Relaxed structures from a DFT study of N on O's site in SiO2 (P3221)

They can include metastable forms, forms that only their symmetry keeps from distorting, and reference structures, such as a clean host or a free molecule. Many lattices were held, and may come from another functional. Learned potentials proposed many of the starting structures, and made any amorphous part.

A supercell with the defect (1 N, 47 O and 24 Si atoms, net moment 1 μB), relaxed in r2SCAN:
72
Lattice="0 -8.5203 -5.416 0 8.5203 -5.416 9.8384 0 -5.416" pbc="T T T"
O 8.168 0.614 -13.809
O 6.288 -1.141 -13.278
O 8.735 3.117 -13.268
Si 9.636 -4.221 -12.664
Si 7.223 0.008 -12.644
Si 9.678 4.262 -12.632
O 8.675 -3.09 -12.022
O 6.274 1.155 -12.023
O 8.743 5.409 -11.992
O 3.242 -0.63 -11.485
O 8.149 -0.591 -11.461
O 5.678 3.641 -11.452
Si 3.763 -2.012 -10.841
Si 8.668 -1.985 -10.836
Si 6.233 2.256 -10.84
Si 8.684 6.537 -10.837
O 7.695 -6.018 -10.2
O 5.222 -1.776 -10.197
O 2.823 2.408 -10.201
O 7.711 2.492 -10.243
O 2.761 -2.506 -9.672
O 7.685 -2.49 -9.656
O 0.316 1.79 -9.656
O 7.695 6.036 -9.661
O 5.281 1.732 -9.64
Si 8.685 -6.515 -9.023
Si 6.22 -2.261 -9.022
Si 1.302 -2.246 -9.039
Si 3.813 1.958 -9.011
Si 8.681 2.013 -9.041
Si 6.23 6.258 -9.025
O 0.746 -3.629 -8.418
O 5.708 -3.645 -8.372
O 8.154 0.633 -8.394
O 5.715 4.872 -8.385
O 3.288 0.585 -8.35
O 3.82 -5.4 -7.862
O 1.375 -1.139 -7.864
O 6.279 -1.132 -7.867
O 3.853 3.099 -7.867
O 8.697 3.154 -7.896
Si 4.761 -4.26 -7.215
Si 2.314 -0.006 -7.204
Si 7.22 0.012 -7.23
Si 4.776 4.254 -7.224
O 1.373 -7.387 -6.581
O 3.821 -3.112 -6.585
O 1.373 1.148 -6.583
O 6.282 1.152 -6.581
O 3.824 5.39 -6.59
O 8.157 -0.604 -6.066
O 0.781 3.648 -6.055
N 0.832 -4.764 -6.006
O 3.222 -0.622 -6.019
O 5.706 3.654 -6.046
Si 1.343 -6.274 -5.405
Si 3.759 -2.011 -5.403
Si 1.309 2.266 -5.415
Si 6.228 2.267 -5.413
O 0.301 -1.766 -4.798
O 5.227 -1.773 -4.778
O 2.775 2.501 -4.785
O 0.31 6.789 -4.791
O 2.769 -2.519 -4.234
O 0.318 1.775 -4.234
O 5.235 1.768 -4.239
Si 1.296 -2.273 -3.626
Si 3.767 2 -3.611
O 0.765 -3.647 -2.972
O 3.244 0.614 -2.977
O 1.362 -1.146 -2.465
Si 2.306 -0.011 -1.817

A supercell with the defect (1 N, 47 O and 24 Si atoms, net moment 1 μB), relaxed in HSE06:
72
Lattice="0 -8.5203 -5.416 0 8.5203 -5.416 9.8384 0 -5.416" pbc="T T T"
O 8.175 0.624 -13.798
O 6.297 -1.131 -13.288
O 8.745 3.125 -13.279
Si 9.642 -4.22 -12.665
Si 7.232 0.007 -12.643
Si 9.684 4.261 -12.631
O 8.681 -3.101 -12.013
O 6.287 1.145 -12.012
O 8.749 5.396 -11.981
O 3.247 -0.643 -11.499
O 8.156 -0.604 -11.471
O 5.684 3.628 -11.464
Si 3.757 -2.018 -10.841
Si 8.664 -1.994 -10.836
Si 6.231 2.249 -10.839
Si 8.678 6.529 -10.837
O 7.683 -6.021 -10.187
O 5.206 -1.776 -10.185
O 2.81 2.412 -10.187
O 7.699 2.493 -10.229
O 2.744 -2.504 -9.684
O 7.67 -2.491 -9.668
O 5.268 1.733 -9.652
O 0.303 1.786 -9.668
O 7.678 6.035 -9.674
Si 8.683 -6.512 -9.023
Si 6.215 -2.255 -9.023
Si 1.296 -2.238 -9.04
Si 3.811 1.964 -9.01
Si 8.68 2.017 -9.041
Si 6.224 6.265 -9.025
O 0.75 -3.615 -8.407
O 5.71 -3.632 -8.361
O 8.16 0.643 -8.384
O 5.716 4.885 -8.375
O 3.295 0.597 -8.342
O 3.828 -5.39 -7.871
O 1.382 -1.127 -7.877
O 6.288 -1.122 -7.878
O 3.863 3.107 -7.874
O 8.711 3.158 -7.903
Si 4.768 -4.261 -7.214
Si 2.322 -0.006 -7.206
Si 7.228 0.011 -7.231
Si 4.784 4.254 -7.223
O 1.386 -7.392 -6.573
O 3.828 -3.125 -6.571
O 1.385 1.14 -6.574
O 6.293 1.142 -6.572
O 3.832 5.378 -6.577
O 8.162 -0.618 -6.078
O 0.784 3.635 -6.065
O 5.715 3.642 -6.058
N 0.834 -4.772 -6.009
O 3.227 -0.636 -6.033
Si 1.34 -6.281 -5.402
Si 3.754 -2.017 -5.402
Si 1.306 2.259 -5.415
Si 6.226 2.261 -5.413
O 0.287 -1.772 -4.787
O 5.211 -1.771 -4.765
O 2.762 2.503 -4.773
O 0.293 6.789 -4.78
O 5.221 1.77 -4.253
O 2.755 -2.517 -4.243
O 0.305 1.772 -4.248
Si 1.291 -2.266 -3.624
Si 3.764 2.007 -3.612
O 0.77 -3.632 -2.958
O 3.251 0.627 -2.968
O 1.369 -1.131 -2.478
Si 2.314 -0.009 -1.819

A supercell with the defect (1 N, 47 O and 24 Si atoms, net moment 1 μB), relaxed in PBEsol:
72
Lattice="0 -8.5203 -5.416 0 8.5203 -5.416 9.8384 0 -5.416" pbc="T T T"
O 8.167 0.593 -13.83
O 6.27 -1.152 -13.262
O 8.717 3.102 -13.249
Si 9.633 -4.227 -12.654
Si 7.217 0.009 -12.646
Si 9.668 4.262 -12.633
O 8.658 -3.082 -12.033
O 6.262 1.17 -12.041
O 8.724 5.422 -12.011
O 3.237 -0.608 -11.465
O 8.149 -0.573 -11.448
O 5.674 3.662 -11.432
Si 3.765 -2.005 -10.839
Si 8.674 -1.979 -10.834
Si 6.237 2.263 -10.838
Si 8.687 6.543 -10.836
O 7.73 2.504 -10.256
O 7.713 -6.005 -10.217
O 5.242 -1.768 -10.214
O 2.845 2.414 -10.222
O 2.78 -2.517 -9.652
O 7.706 -2.497 -9.636
O 5.302 1.721 -9.623
O 0.336 1.788 -9.644
O 7.712 6.025 -9.644
Si 8.688 -6.519 -9.025
Si 1.306 -2.253 -9.036
Si 6.224 -2.268 -9.021
Si 3.817 1.95 -9.012
Si 8.685 2.006 -9.039
Si 6.232 6.253 -9.026
O 0.742 -3.651 -8.431
O 5.707 -3.668 -8.389
O 3.286 0.562 -8.367
O 8.152 0.61 -8.412
O 5.709 4.852 -8.403
O 3.833 3.086 -7.85
O 8.683 3.138 -7.875
O 3.804 -5.414 -7.843
O 1.355 -1.151 -7.846
O 6.261 -1.146 -7.847
Si 4.753 -4.26 -7.214
Si 2.305 -0.005 -7.203
Si 7.212 0.012 -7.23
Si 4.765 4.255 -7.225
O 1.355 -7.371 -6.602
O 3.805 -3.097 -6.604
O 1.356 1.165 -6.603
O 6.264 1.166 -6.6
O 3.804 5.404 -6.607
N 0.839 -4.735 -5.988
O 3.216 -0.6 -6
O 8.153 -0.582 -6.046
O 0.778 3.672 -6.037
O 5.701 3.676 -6.03
Si 1.349 -6.257 -5.412
Si 3.762 -2.003 -5.404
Si 1.313 2.274 -5.414
Si 6.23 2.275 -5.414
O 0.321 -1.752 -4.813
O 5.245 -1.761 -4.796
O 2.795 2.512 -4.801
O 0.328 6.794 -4.806
O 2.789 -2.53 -4.217
O 0.337 1.765 -4.219
O 5.254 1.758 -4.223
Si 1.3 -2.281 -3.627
Si 3.771 1.993 -3.611
O 0.76 -3.67 -2.992
O 3.241 0.592 -2.994
O 1.346 -1.162 -2.446
Si 2.297 -0.011 -1.817

A supercell with the defect (1 N, 47 O and 24 Si atoms, net moment 1 μB), relaxed in RPBE:
72
Lattice="0 -8.5203 -5.416 0 8.5203 -5.416 9.8384 0 -5.416" pbc="T T T"
O 8.161 0.578 -13.841
O 6.253 -1.162 -13.249
O 8.705 3.095 -13.238
Si 9.625 -4.228 -12.656
Si 7.206 0.009 -12.644
Si 9.663 4.263 -12.633
O 8.648 -3.074 -12.042
O 6.244 1.178 -12.048
O 8.711 5.432 -12.023
O 3.236 -0.589 -11.45
O 8.147 -0.556 -11.437
O 5.677 3.681 -11.422
Si 3.769 -1.998 -10.838
Si 8.678 -1.971 -10.834
Si 6.24 2.271 -10.837
Si 8.691 6.548 -10.835
O 7.743 2.511 -10.266
O 7.728 -5.994 -10.229
O 5.256 -1.758 -10.224
O 2.856 2.427 -10.236
O 2.796 -2.525 -9.639
O 7.721 -2.505 -9.626
O 5.313 1.719 -9.611
O 0.349 1.774 -9.63
O 7.726 6.017 -9.633
Si 8.691 -6.526 -9.024
Si 1.31 -2.262 -9.035
Si 6.229 -2.274 -9.021
Si 3.816 1.947 -9.014
Si 8.689 1.997 -9.039
Si 6.234 6.247 -9.026
O 0.744 -3.671 -8.442
O 5.707 -3.686 -8.403
O 3.28 0.546 -8.385
O 8.153 0.59 -8.423
O 5.704 4.835 -8.417
O 8.669 3.125 -7.861
O 3.789 -5.422 -7.832
O 1.34 -1.162 -7.832
O 6.25 -1.157 -7.833
O 3.813 3.078 -7.838
Si 4.747 -4.26 -7.215
Si 2.297 -0.005 -7.206
Si 7.207 0.011 -7.228
Si 4.755 4.255 -7.226
O 1.339 -7.362 -6.614
O 3.794 -3.086 -6.617
O 1.342 1.174 -6.616
O 6.253 1.175 -6.61
O 3.79 5.415 -6.618
N 0.837 -4.722 -5.979
O 3.218 -0.58 -5.992
O 8.155 -0.565 -6.033
O 0.78 3.689 -6.026
O 5.698 3.692 -6.02
Si 1.348 -6.255 -5.411
Si 3.767 -1.994 -5.405
Si 1.317 2.28 -5.416
Si 6.235 2.282 -5.414
O 0.335 -1.739 -4.822
O 5.26 -1.749 -4.808
O 2.81 2.518 -4.813
O 0.343 6.8 -4.815
O 2.803 -2.534 -4.208
O 0.351 1.757 -4.209
O 5.269 1.751 -4.211
Si 1.304 -2.285 -3.627
Si 3.775 1.987 -3.61
O 0.761 -3.685 -3.004
O 3.242 0.575 -3.004
O 1.333 -1.171 -2.432
Si 2.291 -0.01 -1.815
